Relaxed structures from a DFT study of an N vacancy near the interface of Si3N4 on the polar faces of Al0.25Ga0.75N

They can include metastable forms and reference structures, such as a clean host or a free molecule. Learned potentials proposed many of the starting structures, and made any amorphous part.

A periodic cell (Al20Ga55H21N145Si50, charge -2, net moment 1 μB), relaxed in r2SCAN:
291
Lattice="11.4786 0 0 -0.4415 11.4701 0 -0.3003 -0.2072 23.7841" pbc="T T T"
H 7.471 10.313 0.098
N 0.015 6.61 0.539
Al 0.208 1.451 0.589
N 9.132 4.388 0.673
N 6.948 1.966 0.842
N 3.777 2.688 0.83
N 0.687 3.452 0.753
N 6.045 5.003 0.792
N 4.265 11.064 0.785
N 8.257 7.349 0.941
N 5.188 8.005 0.942
N 2.078 8.858 0.868
N 10.477 9.677 0.92
N 1.586 0.349 0.968
N 3.043 5.734 0.994
N 7.448 10.395 1.103
Ga 8.682 2.464 1.431
Ga 5.633 3.157 1.436
Ga 10.908 4.789 1.394
Ga 1.748 7.002 1.404
Ga 10.101 7.826 1.369
Ga 6.51 0.255 1.462
Ga 3.282 0.877 1.462
N 10.116 1.217 1.485
Ga 2.468 4.015 1.473
Ga 7.807 5.54 1.469
Al 4.703 6.223 1.485
Ga 3.852 9.313 1.509
Al 0.775 10.132 1.471
Ga 6.936 8.605 1.581
Al 9.194 10.929 1.633
N 10.888 4.854 3.298
N 10.055 7.798 3.33
N 6.469 0.175 3.418
N 3.389 0.903 3.406
N 8.678 2.552 3.414
N 5.573 3.285 3.394
N 2.444 3.967 3.424
N 7.757 5.537 3.392
N 4.757 6.28 3.403
N 1.7 7.056 3.4
N 3.857 9.284 3.438
N 0.825 9.962 3.354
N 6.885 8.578 3.49
N 9.172 10.826 3.481
Ga 10.305 1.319 3.715
Ga 1.501 0.407 3.938
Al 2.967 5.743 3.93
Ga 6.938 1.987 3.996
Ga 3.804 2.702 4.003
Ga 0.616 3.355 3.978
Ga 9.153 4.29 3.997
Al 6.032 5.017 3.993
Ga -0.076 6.566 4
Ga 8.284 7.32 3.997
Al 5.163 8.034 4.034
Al 2.108 8.797 4.02
Ga 10.522 9.586 4.014
Ga 7.395 10.403 4.057
Ga 4.273 11.118 4.051
N 10.095 1.214 5.891
N 6.075 5.014 5.884
N 2.967 5.799 5.867
N 8.304 7.337 5.943
N 5.158 8.096 5.92
N 2.147 8.809 5.927
N 1.681 0.415 5.963
N 6.942 1.928 5.965
N 3.86 2.717 5.956
N 0.748 3.519 5.982
N 9.228 4.301 5.952
N -0.057 6.526 5.966
N 10.531 9.603 5.96
N 7.374 10.425 6
N 4.336 11.098 6.013
Ga 8.761 2.462 6.478
Ga 2.529 4.012 6.535
Al 10.963 4.774 6.548
Ga 7.843 5.534 6.516
Ga 4.737 6.286 6.524
Al 1.695 7.056 6.5
Ga 6.946 8.613 6.529
Al 3.866 9.337 6.54
Ga 9.201 10.921 6.507
Al 6.508 0.188 6.567
Ga 3.422 0.931 6.585
Ga 0.352 1.702 6.568
Ga 5.631 3.231 6.551
Ga 10.088 7.835 6.558
Ga 0.82 10.111 6.582
N 1.712 7.07 8.396
N 3.908 9.309 8.435
N 6.511 0.196 8.472
N 8.742 2.486 8.458
N 5.609 3.27 8.518
N 2.6 3.985 8.511
N 10.978 4.775 8.452
N 7.803 5.538 8.457
N 4.809 6.297 8.493
N 10.089 7.882 8.505
N 6.929 8.6 8.477
N 9.2 10.898 8.499
N 3.413 0.983 8.562
N 0.409 1.679 8.569
N 0.84 10.165 8.565
Ga 9.181 4.291 9.024
Ga -0.051 6.583 9.039
Ga 8.299 7.338 9.027
Al 5.208 8.071 9.037
Ga 10.073 1.219 9.101
Ga 6.971 1.985 9.085
Al 3.884 2.738 9.119
Ga 0.828 3.495 9.137
Al 6.089 5.016 9.059
Ga 3.007 5.791 9.095
Ga 2.143 8.83 9.121
Ga 7.421 10.392 9.075
Ga 4.291 11.115 9.084
Al 1.706 0.436 9.185
Ga 10.541 9.677 9.183
N 8.34 7.371 10.938
N 5.209 8.08 10.925
N 3.896 2.754 11.023
N 9.187 4.311 10.955
N 6.123 4.995 10.955
N 2.964 5.833 11.047
N -0.016 6.635 10.965
N 7.429 10.402 11.046
N 4.256 11.036 11.029
N 1.686 0.447 11.123
N 10.061 1.29 11.059
N 7.034 1.973 11.067
N 2.182 8.787 11.089
N 0.815 3.49 11.151
N 10.555 9.747 11.216
Ga 10.961 4.858 11.523
Ga 6.466 0.159 11.582
Al 8.78 2.576 11.567
Ga 5.668 3.221 11.625
Ga 7.856 5.613 11.588
Ga 4.781 6.271 11.554
Ga 10.098 7.894 11.599
Ga 6.984 8.593 11.559
Al 3.926 9.257 11.611
Ga 3.476 0.959 11.727
Al 0.342 1.703 11.655
Al 1.672 7.059 11.681
Ga 9.13 11.019 11.743
Ga 2.602 4.052 11.786
Ga 0.944 10.103 11.855
H 0.203 1.536 13.237
H 3.767 1.138 13.305
N 6.11 0.014 13.42
N 8.933 2.962 13.37
N 5.028 6.127 13.448
N 10.797 5.205 13.456
N 8.08 5.78 13.508
N 10.005 7.82 13.496
N 6.998 8.298 13.451
N 1.409 7.145 13.556
N 4.081 8.692 13.558
N 5.595 3.156 13.721
N 2.973 4.3 13.655
N 9.032 0.004 13.789
N 1.628 9.823 13.785
H 6.572 3.405 13.921
H -0.007 4.542 13.866
Si 9.151 4.572 13.934
H 4.274 9.631 13.946
Si 8.408 7.426 14.007
Si 5.512 7.632 14.042
Si -0.203 6.845 14.113
Si 4.58 4.674 14.198
H 0.48 2.691 14.278
Si 2.409 8.336 14.311
H 9.344 10.982 14.326
Si 5.623 1.357 14.432
Si 8.854 1.731 14.537
Si 6.974 11.196 14.477
N 0.589 3.408 15.009
N 7.281 1.399 15.131
Si 2.207 3.93 15.123
Si 0.96 10.616 15.063
N 1.591 0.822 15.306
N 10.728 10.66 15.438
N 9.212 4.322 15.603
N 10.135 1.855 15.7
N 3.414 2.776 15.698
N 8.482 7.877 15.712
N 4.689 0.493 15.762
N 5.712 7.681 15.753
N 6.613 10.201 15.789
N 4.75 4.878 15.922
N -0.362 6.81 15.863
Si -0.05 0.829 16.025
Si 10.64 3.473 16.018
N 2.832 8.057 16.004
Si 3.063 1.21 16.112
H 9.062 5.125 16.2
N 1.986 5.279 16.256
Si 7.057 8.614 16.3
Si 9.829 7.609 16.741
Si 4.398 7.963 16.748
N 1.316 10.047 16.712
Si 4.598 3.387 16.814
Si 5.296 10.899 16.779
H 6.476 2.09 16.908
Si 3.491 5.434 17.044
Si 0.527 5.78 17.003
Si -0.344 10.229 17.076
N -0.384 4.253 17.445
Si 2.528 9.192 17.439
N 4.26 9.611 17.367
N 5.756 2.414 17.56
N -0.108 0.359 17.73
N 2.619 1.397 17.749
H 6.834 6.093 17.7
N 10.33 8.957 17.752
N 9.418 6.471 17.942
N 4.097 6.738 17.95
N 6.865 0.163 18.022
N 3.571 4.047 18.035
N 7.098 8.808 18.01
H 2.087 0.656 18.179
H 8.716 2.229 18.306
N 0.627 6.787 18.433
Si 7.947 6.045 18.661
Si 7.396 10.409 18.727
N 9.611 2.262 18.786
Si 2.755 2.774 18.753
Si 10.058 3.938 18.872
Si 5.926 1.334 19.013
Si 10.377 0.768 19.088
N 8.369 4.486 19.213
Si 10.59 6.552 19.229
N 2.133 8.882 19.173
N 9.017 10.738 19.266
Si 10.139 9.356 19.46
Si 6.539 8.181 19.587
Si 4.306 6.328 19.68
N 5.034 -0.043 19.811
N 1.409 3.115 19.768
Si 1.621 7.312 19.791
N 3.916 2.294 19.907
N 10.957 5.004 19.902
N 5.435 4.944 20.024
N 2.594 5.918 20.118
N 7.524 6.911 20.11
N 4.929 7.977 20.124
N 6.443 2.524 20.236
N 9.917 7.833 20.151
N 6.704 9.805 20.188
N 2.206 0.355 20.302
Si 7.124 4.102 20.313
Si 1.165 4.707 20.449
N 0.002 9.953 20.412
Si 1.752 10.104 20.414
Si 3.826 0.754 20.646
Si 4.922 3.4 20.617
N 11.064 1.073 20.67
Si 4.831 9.786 20.671
Si 1.193 1.661 20.782
H -0.342 10.815 20.849
Si 8.727 7.422 21.335
N 0.709 7.398 21.404
H 0.167 8.261 21.374
N 3.169 9.914 21.516
Si 7.32 10.16 21.804
N 8.529 0.3 22.041
N 7.315 4.384 22.046
Si 10.095 1.258 22.179
N 0.79 4.855 22.153
N 9.547 6.062 22.202
N 8.238 8.788 22.192
H 7.763 0.936 22.282
N 4.084 0.964 22.325
N 1.675 2.319 22.313
N 10.066 3.105 22.268
N 4.486 3.661 22.259
N 5.567 10.209 22.267
H 5.412 6.151 22.436
Si -0.165 6.253 22.508
Si 8.932 4.416 22.688
Si 0.328 3.358 22.823
Si 5.733 4.762 22.829
Si 4.066 10.851 22.828
Si 3.401 2.42 22.894
H 1.842 8.64 23.63
H 7.909 7.292 23.714
H 4.927 7.842 23.706
H 10.042 9.507 23.688

A periodic cell (Al20Ga55H21N145Si50, charge -3), relaxed in r2SCAN:
291
Lattice="11.4786 0 0 -0.4415 11.4701 0 -0.3003 -0.2072 23.7841" pbc="T T T"
H 7.471 10.315 0.098
N 0.017 6.618 0.531
Al 0.215 1.44 0.586
N 9.128 4.388 0.667
N 6.945 1.958 0.835
N 3.77 2.679 0.836
N 0.683 3.454 0.75
N 6.044 4.994 0.799
N 4.263 11.057 0.788
N 1.595 0.322 0.914
N 8.256 7.345 0.945
N 5.19 7.996 0.947
N 2.088 8.842 0.854
N 10.472 9.677 0.917
N 3.045 5.724 0.982
N 7.447 10.393 1.103
Ga 5.63 3.144 1.449
Ga 10.9 4.797 1.395
Ga 1.752 6.994 1.409
Ga 10.099 7.833 1.383
Ga 6.507 0.251 1.472
Ga 3.265 0.865 1.477
N 10.121 1.213 1.468
Ga 8.681 2.45 1.461
Ga 2.462 4.011 1.489
Ga 7.808 5.535 1.481
Al 4.7 6.214 1.493
Ga 3.852 9.305 1.514
Al 0.778 10.113 1.461
Ga 6.937 8.604 1.59
Al 9.193 10.932 1.658
N 10.854 4.938 3.278
N 10.042 7.822 3.338
N 0.837 9.879 3.326
N 6.454 0.171 3.424
N 3.355 0.886 3.414
N 8.662 2.556 3.412
N 5.551 3.277 3.403
N 2.429 3.966 3.434
N 7.746 5.539 3.4
N 4.751 6.272 3.409
N 1.713 7.033 3.404
N 3.861 9.275 3.442
N 6.875 8.57 3.496
N 9.148 10.812 3.487
Ga 10.511 1.353 3.695
Ga 1.408 0.351 3.928
Al 2.965 5.725 3.942
Ga 6.942 1.986 3.994
Ga 3.774 2.686 4.006
Ga 0.539 3.39 3.964
Ga 9.16 4.28 3.986
Al 6.027 5.007 3.994
Ga -0.081 6.603 3.998
Ga 8.283 7.321 3.997
Al 5.162 8.026 4.036
Al 2.118 8.771 4.017
Ga 10.522 9.611 4.004
Ga 7.391 10.403 4.056
Ga 4.254 11.12 4.051
N 10.115 1.22 5.916
N 6.078 5.012 5.89
N 2.975 5.799 5.879
N 8.306 7.339 5.948
N 5.162 8.094 5.926
N 2.154 8.804 5.933
N 1.698 0.408 5.994
N 6.948 1.928 5.971
N 3.863 2.714 5.965
N 0.761 3.537 6.013
N 9.236 4.307 5.954
N -0.053 6.535 5.973
N 10.541 9.607 5.962
N 7.377 10.426 6.007
N 4.342 11.096 6.018
Ga 8.777 2.461 6.461
Ga 5.635 3.227 6.547
Ga 2.533 4.012 6.54
Ga 7.849 5.534 6.509
Ga 4.743 6.285 6.525
Al 1.699 7.055 6.502
Ga 6.951 8.616 6.526
Al 3.87 9.337 6.539
Ga 9.212 10.931 6.489
Al 6.514 0.188 6.563
Ga 3.427 0.927 6.589
Ga 0.371 1.708 6.562
Al 10.97 4.78 6.551
Ga 10.092 7.843 6.552
Ga 0.828 10.113 6.584
N 1.717 7.072 8.404
N 3.913 9.31 8.441
N 6.517 0.197 8.476
N 8.746 2.49 8.46
N 5.615 3.272 8.522
N 2.612 3.989 8.526
N 10.978 4.784 8.463
N 7.807 5.541 8.458
N 4.814 6.3 8.499
N 10.092 7.887 8.507
N 6.932 8.602 8.48
N 9.205 10.899 8.5
N 3.425 0.987 8.579
N 0.42 1.683 8.586
N 0.846 10.164 8.579
Ga 9.183 4.292 9.019
Ga -0.049 6.588 9.038
Ga 8.303 7.34 9.022
Al 5.213 8.073 9.036
Ga 10.08 1.223 9.087
Ga 6.978 1.988 9.079
Al 3.892 2.74 9.122
Ga 0.834 3.5 9.129
Al 6.094 5.018 9.055
Ga 3.012 5.793 9.096
Ga 2.147 8.832 9.121
Ga 7.43 10.394 9.066
Ga 4.298 11.117 9.082
Al 1.715 0.44 9.183
Ga 10.545 9.681 9.177
N 8.345 7.374 10.939
N 5.214 8.082 10.928
N 3.903 2.758 11.031
N 9.19 4.315 10.957
N 6.128 4.999 10.956
N -0.013 6.641 10.969
N 7.435 10.403 11.044
N 4.261 11.037 11.033
N 1.698 0.452 11.136
N 10.066 1.294 11.057
N 7.038 1.974 11.069
N 2.968 5.838 11.052
N 2.187 8.79 11.095
N 0.819 3.496 11.155
N 10.561 9.751 11.22
Ga 10.964 4.862 11.517
Ga 6.474 0.158 11.578
Al 0.345 1.709 11.649
Al 8.784 2.578 11.561
Ga 5.677 3.226 11.623
Ga 7.861 5.617 11.583
Ga 4.785 6.273 11.552
Ga 10.101 7.9 11.597
Ga 6.989 8.596 11.556
Al 3.931 9.259 11.611
Ga 3.49 0.963 11.721
Al 1.675 7.062 11.681
Ga 9.135 11.023 11.733
Ga 2.603 4.056 11.783
Ga 0.948 10.106 11.851
H 0.204 1.546 13.234
H 3.838 1.159 13.313
N 6.109 -0.003 13.414
N 8.932 2.964 13.368
N 5.028 6.128 13.449
N 10.797 5.207 13.455
N 8.08 5.783 13.507
N 10.005 7.822 13.496
N 6.998 8.299 13.451
N 1.409 7.147 13.558
N 4.082 8.692 13.56
N 5.594 3.161 13.718
N 2.971 4.301 13.656
N 9.027 0.009 13.79
N 1.632 9.826 13.787
H 6.569 3.404 13.929
H -0.007 4.545 13.863
Si 9.151 4.573 13.929
H 4.277 9.631 13.946
Si 8.408 7.428 14.005
Si 5.513 7.633 14.041
Si -0.203 6.847 14.112
Si 4.58 4.674 14.195
H 0.476 2.692 14.273
Si 2.41 8.338 14.311
H 9.34 10.986 14.323
Si 5.595 1.346 14.407
Si 8.843 1.732 14.533
Si 6.969 11.199 14.476
N 0.586 3.406 15.008
N 7.265 1.402 15.117
Si 2.204 3.93 15.122
Si 0.958 10.616 15.063
N 1.586 0.822 15.303
N 10.726 10.658 15.436
N 9.209 4.323 15.6
N 10.127 1.854 15.697
N 3.41 2.773 15.695
N 8.48 7.879 15.712
N 4.68 0.485 15.759
N 5.711 7.682 15.753
N 6.611 10.203 15.79
N 4.747 4.876 15.92
N -0.365 6.81 15.862
Si -0.056 0.829 16.02
Si 10.636 3.472 16.015
N 2.831 8.057 16.005
Si 3.058 1.208 16.112
H 9.063 5.127 16.197
N 1.983 5.278 16.255
Si 7.055 8.617 16.299
Si 9.827 7.61 16.741
Si 4.397 7.962 16.748
N 1.315 10.049 16.713
Si 4.594 3.385 16.81
Si 5.293 10.9 16.778
H 6.465 2.081 16.899
Si 3.489 5.432 17.043
Si 0.524 5.779 17.002
Si -0.346 10.23 17.076
N -0.389 4.253 17.441
Si 2.526 9.191 17.44
N 4.258 9.61 17.367
N 5.751 2.41 17.553
N -0.113 0.361 17.726
N 2.614 1.397 17.747
H 6.834 6.094 17.695
N 10.328 8.959 17.75
N 9.416 6.472 17.941
N 4.096 6.737 17.948
N 6.86 0.165 18.021
N 3.568 4.045 18.031
N 7.095 8.81 18.009
H 2.088 0.656 18.183
H 8.707 2.23 18.31
N 0.624 6.788 18.429
Si 7.944 6.045 18.66
Si 7.39 10.411 18.728
N 9.607 2.263 18.779
Si 2.753 2.773 18.754
Si 10.053 3.939 18.87
Si 5.919 1.337 19.013
Si 10.374 0.77 19.087
N 8.364 4.486 19.21
Si 10.588 6.554 19.229
N 2.129 8.882 19.17
N 9.013 10.741 19.262
Si 10.134 9.357 19.46
Si 6.536 8.182 19.588
Si 4.304 6.326 19.68
N 5.029 -0.043 19.807
N 1.406 3.116 19.764
Si 1.618 7.311 19.79
N 3.917 2.292 19.903
N 10.955 5.004 19.896
N 5.43 4.943 20.02
N 2.592 5.918 20.113
N 7.521 6.911 20.106
N 9.912 7.834 20.147
N 4.926 7.976 20.122
N 6.44 2.526 20.231
N 6.699 9.807 20.186
N 2.202 0.356 20.3
Si 7.121 4.104 20.314
N -0.002 9.955 20.406
Si 1.75 10.105 20.414
Si 1.16 4.705 20.451
Si 3.823 0.753 20.65
Si 4.919 3.399 20.621
N 11.061 1.074 20.664
Si 4.827 9.789 20.673
Si 1.189 1.661 20.783
H -0.346 10.817 20.845
Si 8.725 7.421 21.336
N 0.706 7.397 21.394
H 0.165 8.261 21.368
N 3.166 9.915 21.511
Si 7.315 10.164 21.806
N 8.525 0.303 22.038
N 7.31 4.385 22.044
N 0.784 4.856 22.148
Si 10.093 1.262 22.183
N 9.544 6.062 22.194
N 8.232 8.789 22.181
H 7.766 0.928 22.331
N 4.081 0.962 22.325
N 1.676 2.324 22.308
N 10.063 3.108 22.258
N 4.485 3.656 22.261
N 5.561 10.211 22.263
H 5.406 6.141 22.439
Si -0.167 6.256 22.514
Si 8.928 4.415 22.692
Si 0.324 3.358 22.825
Si 5.73 4.755 22.84
Si 4.061 10.851 22.836
Si 3.397 2.416 22.904
H 1.864 8.617 23.617
H 7.908 7.282 23.719
H 4.928 7.83 23.711
H 10.029 9.512 23.687

A periodic cell (Al20Ga55H21N145Si50, charge +3), relaxed in HSE06:
291
Lattice="11.4786 0 0 -0.4415 11.4701 0 -0.3003 -0.2072 23.7841" pbc="T T T"
H 7.492 10.246 0.037
N 0.026 6.645 0.541
N 9.167 4.412 0.656
N 6.966 1.989 0.826
N 3.796 2.718 0.825
N 0.697 3.527 0.773
N 6.066 5.032 0.77
N 4.284 11.085 0.765
N 8.287 7.376 0.92
N 5.217 8.047 0.915
N 2.087 8.943 0.869
N 10.54 9.719 0.9
Al 0.337 1.691 1.032
N 3.075 5.814 0.978
N 7.489 10.41 1.036
N 10.122 1.24 1.174
Ga 8.713 2.493 1.305
Ga 10.116 7.87 1.335
Ga 6.555 0.262 1.406
Ga 5.67 3.201 1.399
Ga 2.544 4.098 1.41
Ga 10.919 4.888 1.366
Ga 7.819 5.571 1.439
Ga 1.765 7.064 1.376
N 1.581 0.504 1.476
Ga 3.423 0.923 1.486
Al 4.748 6.271 1.454
Ga 6.963 8.628 1.548
Ga 3.887 9.335 1.5
Al 0.79 10.165 1.529
Al 9.23 10.972 1.511
N 8.697 2.558 3.347
N 10.925 4.835 3.297
N 10.072 7.825 3.303
N 6.552 0.18 3.375
N 3.585 0.933 3.42
N 5.615 3.322 3.362
N 2.552 4.015 3.374
N 7.809 5.536 3.365
N 4.816 6.311 3.374
N 1.716 7.059 3.379
N 3.886 9.299 3.43
N 0.849 9.949 3.403
N 9.188 10.833 3.393
N 6.918 8.573 3.457
Ga 1.927 0.185 3.938
Al 3.063 5.824 3.919
Ga 9.725 1.137 4.008
Ga 6.905 2.01 3.977
Ga 3.896 2.745 4.035
Ga 9.156 4.298 4.013
Al 6.076 5.045 3.99
Ga -0.069 6.644 4.014
Ga 8.302 7.319 4.001
Al 5.201 8.048 4.034
Al 2.162 8.762 4.044
Ga 10.526 9.583 4.036
Ga 7.386 10.351 4.045
Ga 0.862 3.907 4.125
Ga 4.413 11.09 4.076
N 1.678 0.443 5.835
N 2.982 5.81 5.842
N 10.081 1.215 5.877
N 6.958 1.936 5.933
N 0.755 3.541 5.947
N 9.235 4.299 5.939
N 6.093 5.024 5.869
N 8.32 7.345 5.929
N 5.178 8.105 5.905
N 2.162 8.82 5.926
N 10.529 9.617 5.949
N 3.876 2.737 5.952
N -0.046 6.534 5.951
N 7.396 10.431 5.972
N 4.359 11.104 6.009
Ga 8.729 2.503 6.549
Ga 7.845 5.553 6.538
Ga 4.762 6.3 6.542
Al 1.712 7.063 6.524
Al 6.53 0.193 6.589
Ga 3.455 0.949 6.591
Ga 0.37 1.708 6.554
Ga 5.655 3.25 6.576
Ga 2.588 4.04 6.589
Al 10.941 4.805 6.589
Ga 10.09 7.84 6.588
Ga 6.956 8.613 6.553
Al 3.891 9.336 6.562
Ga 0.824 10.106 6.589
Ga 9.193 10.878 6.588
N 1.714 7.07 8.398
N 3.915 9.308 8.435
N 6.521 0.199 8.471
N 3.406 0.983 8.531
N 0.407 1.681 8.503
N 8.746 2.485 8.469
N 5.616 3.268 8.513
N 2.598 3.989 8.512
N 10.981 4.772 8.452
N 7.811 5.538 8.457
N 4.811 6.296 8.488
N 10.095 7.886 8.508
N 6.936 8.604 8.477
N 0.842 10.178 8.534
N 9.201 10.9 8.514
Ga 10.078 1.22 9.131
Ga 6.966 1.982 9.124
Al 3.888 2.738 9.138
Ga 9.181 4.296 9.061
Al 6.092 5.017 9.083
Ga 3.012 5.801 9.127
Ga -0.045 6.586 9.069
Ga 8.301 7.34 9.059
Al 5.213 8.069 9.061
Ga 2.15 8.833 9.134
Ga 7.413 10.389 9.117
Ga 4.295 11.111 9.097
Al 1.705 0.439 9.193
Ga 0.829 3.493 9.162
Ga 10.55 9.676 9.221
N 5.205 8.069 10.936
N 3.891 2.747 11.024
N 9.185 4.302 10.969
N 6.118 4.984 10.964
N -0.024 6.622 10.978
N 8.336 7.366 10.954
N 4.247 11.032 11.023
N 1.673 0.442 11.107
N 10.061 1.284 11.06
N 7.027 1.967 11.078
N 0.809 3.477 11.14
N 2.957 5.823 11.057
N 2.172 8.783 11.085
N 7.421 10.396 11.063
N 10.55 9.739 11.222
Ga 10.957 4.846 11.549
Ga 6.453 0.152 11.603
Al 8.774 2.568 11.588
Ga 7.848 5.605 11.607
Ga 4.776 6.258 11.576
Ga 10.093 7.885 11.628
Ga 6.976 8.582 11.588
Al 3.919 9.248 11.624
Ga 3.465 0.951 11.733
Al 0.339 1.695 11.674
Ga 5.659 3.216 11.653
Al 1.664 7.052 11.699
Ga 2.594 4.041 11.804
Ga 9.12 11.014 11.77
Ga 0.94 10.096 11.869
H 3.713 1.12 13.311
H 0.2 1.522 13.253
N 6.079 0.005 13.429
N 8.924 2.944 13.385
N 10.794 5.174 13.473
N 8.072 5.758 13.513
N 5.008 6.092 13.462
N 9.996 7.793 13.516
N 6.981 8.269 13.47
N 1.393 7.134 13.569
N 4.064 8.666 13.565
N 5.56 3.133 13.74
N 2.929 4.28 13.678
N 9.008 -0.004 13.792
N 1.614 9.812 13.786
H -0.022 4.514 13.896
Si 9.142 4.554 13.944
H 6.53 3.391 13.954
Si 8.396 7.396 14.017
H 4.264 9.602 13.952
Si -0.213 6.813 14.126
Si 5.491 7.598 14.05
Si 4.539 4.649 14.221
H 0.434 2.682 14.319
Si 2.395 8.324 14.314
H 9.313 10.976 14.336
Si 5.605 1.347 14.447
Si 8.82 1.717 14.55
Si 6.947 11.182 14.48
N 7.252 1.379 15.143
N 0.551 3.375 15.068
Si 0.952 10.609 15.062
Si 2.173 3.904 15.151
N 1.576 0.814 15.311
N 10.715 10.661 15.434
N 9.19 4.312 15.615
N 10.081 1.828 15.741
N 3.386 2.765 15.724
N 8.466 7.843 15.722
N 4.667 0.485 15.771
N 5.69 7.65 15.762
N 6.594 10.18 15.791
N 4.703 4.864 15.947
N -0.392 6.748 15.882
Si -0.06 0.834 15.99
Si 10.585 3.442 16.045
N 2.808 8.045 16.016
Si 3.045 1.197 16.128
H 9.016 5.107 16.212
N 1.938 5.233 16.302
Si 7.035 8.587 16.279
Si 9.813 7.578 16.74
N 1.298 10.056 16.723
Si 4.562 3.374 16.836
Si 4.38 7.946 16.751
Si 5.274 10.881 16.764
H 6.433 2.065 16.904
Si 0.483 5.735 17.029
Si 3.452 5.417 17.064
Si -0.365 10.219 17.056
Si 2.514 9.181 17.423
N 4.245 9.596 17.373
N 11.016 4.139 17.529
N 5.723 2.389 17.567
N -0.143 0.376 17.716
H 6.813 6.072 17.724
N 10.327 8.937 17.745
N 2.591 1.386 17.768
N 6.86 0.149 18.013
N 9.418 6.446 17.961
N 4.061 6.727 17.964
N 7.091 8.774 17.996
N 3.548 4.037 18.076
H 2.093 0.628 18.203
N 0.608 6.746 18.452
Si 7.943 6.042 18.666
Si 7.378 10.375 18.681
Si 2.716 2.76 18.769
Si 5.92 1.315 18.99
H 8.569 2.18 18.972
Si 10.035 3.951 18.971
Si 10.43 0.634 19.104
N 8.352 4.467 19.234
Si 10.578 6.543 19.243
N 2.121 8.861 19.168
N 9.007 10.682 19.284
N 9.505 2.171 19.377
Si 10.145 9.314 19.442
Si 6.514 8.159 19.561
Si 4.278 6.33 19.675
N 5.023 -0.036 19.805
N 1.373 3.095 19.829
Si 1.611 7.297 19.781
N 3.843 2.3 19.963
N 10.944 5.013 19.965
N 5.415 4.951 20.056
N 2.575 5.902 20.141
N 7.511 6.905 20.123
N 4.912 7.97 20.125
N 6.669 9.794 20.142
N 6.412 2.538 20.22
N 9.912 7.817 20.163
N 2.19 0.331 20.319
Si 7.059 4.142 20.3
N 0.003 9.918 20.401
Si 1.75 10.079 20.396
Si 1.172 4.713 20.459
Si 3.81 0.742 20.641
Si 4.888 3.393 20.608
Si 4.822 9.783 20.637
N 11.094 0.967 20.734
Si 1.195 1.626 20.814
H -0.37 10.703 20.937
Si 9.63 1.648 21.324
Si 8.704 7.463 21.322
N 0.7 7.392 21.408
H 0.153 8.25 21.353
N 3.176 9.918 21.507
Si 7.298 10.202 21.706
N 8.418 0.469 21.807
N 7.306 4.384 22.041
N 10.05 3.078 22.238
N 0.784 4.849 22.18
N 9.533 6.087 22.221
N 8.248 8.866 22.161
N 5.581 10.236 22.24
N 4.055 0.957 22.332
H 7.664 0.989 22.268
N 4.471 3.663 22.264
N 1.6 2.236 22.4
H 5.396 6.172 22.42
Si -0.171 6.265 22.483
Si 8.909 4.472 22.674
Si 0.327 3.361 22.812
Si 5.717 4.782 22.796
Si 4.077 10.851 22.79
Si 3.41 2.418 22.883
H 1.841 8.721 23.632
H 7.934 7.309 23.694
H 4.948 7.884 23.68
H 10.137 9.54 23.664
